Relaxed structures: GaAs0.875Sb0.125/Al0.75Ga0.25As0.6875Sb0.3125 on GaAs(001)

Each layer is strained to the substrate's lattice, and an alloy is one quasirandom cell.

A superlattice of the two layers (Al19As39Ga29Sb9), relaxed in r2SCAN:
96
Lattice="7.9917 0 0 0 7.9917 0 0 0 35.1761" pbc="T T T"
Ga 0.083 3.997 0.635
Ga 3.912 3.986 0.608
Ga 4.022 0.007 0.737
Ga 7.973 -0.001 0.763
As 2.007 3.997 2.134
Sb 5.984 3.998 2.145
As 2.01 0.001 2.154
As 5.989 0.002 2.203
Ga 2.012 1.998 3.579
Ga 2.005 5.996 3.59
Ga 5.984 1.93 3.676
Ga 5.989 6.068 3.686
As 0.022 1.99 5.02
As 3.978 1.988 5.07
As 0.022 6.006 5.057
As 3.977 6.005 5.073
Ga 0.005 3.976 6.45
Ga 0.018 0.025 6.462
Ga 3.983 0.001 6.505
Ga 3.995 3.996 6.493
As 1.98 0.022 7.899
As 6.016 0.018 7.899
As 1.98 3.978 7.9
As 6.017 3.978 7.9
Ga 1.92 6.007 9.267
Ga 6.087 5.993 9.295
Ga 1.994 1.987 9.352
Ga 6 1.998 9.372
As 0.018 1.988 10.796
As 3.978 1.976 10.797
As 0.026 6.008 10.789
Sb 3.984 6 10.803
Ga 0.076 3.997 12.195
Ga 0.015 0.004 12.255
Ga 3.986 0.085 12.346
Ga 3.897 3.894 12.282
As 6.018 0.024 13.708
As 1.978 0.02 13.751
As 1.966 3.976 13.755
Sb 6.005 3.98 13.754
Ga 1.969 1.992 15.213
Ga 1.997 6 15.175
Ga 5.993 6.112 15.216
Ga 6.024 1.885 15.257
As 4.001 1.963 16.628
As 3.999 6.031 16.627
As 7.988 6.034 16.637
As -0.001 1.961 16.686
Al 4.099 3.995 17.999
Al 7.893 4.007 18.021
Ga 3.983 0.002 18.107
Al 0.005 7.983 18.132
As 2 0.003 19.548
Sb 2.01 3.993 19.541
As 5.984 0.001 19.552
As 5.986 3.995 19.554
Al 5.976 1.992 21.004
Al 5.982 6 20.99
Al 2.007 1.89 21.075
Al 2.001 6.101 21.056
As 7.978 1.962 22.446
As 7.981 6.029 22.433
As 3.999 1.969 22.496
As 3.997 6.026 22.451
Al 0.083 4.001 23.805
Ga 3.922 4.025 23.867
Al 7.983 7.985 23.912
Ga 4.007 7.965 23.955
As 1.969 4.026 25.354
Sb 6.012 4.014 25.393
As 1.976 7.971 25.366
As 6.017 7.954 25.359
Al 5.988 1.859 26.84
Al 1.992 2.005 26.753
Al 1.899 5.998 26.852
Ga 6.065 6.101 26.942
Sb 0.011 1.972 28.446
As 0.007 6.042 28.436
Sb 3.978 1.968 28.455
Sb 3.978 6.018 28.456
Al 7.895 4.109 29.932
Al 0.008 7.902 30.044
Al 4.123 3.993 30.064
Ga 3.975 7.987 30.133
Sb 1.976 4.013 31.523
As 6.045 4.015 31.546
As 1.965 7.969 31.522
As 6.014 7.975 31.517
Al 1.973 1.882 33.026
Al 6.023 1.985 32.96
Al 5.998 6.009 32.993
Al 2.001 6.105 33.066
As 4.004 1.956 34.395
As 7.986 1.956 34.449
As 4.008 6.034 34.439
As 7.986 6.037 34.451
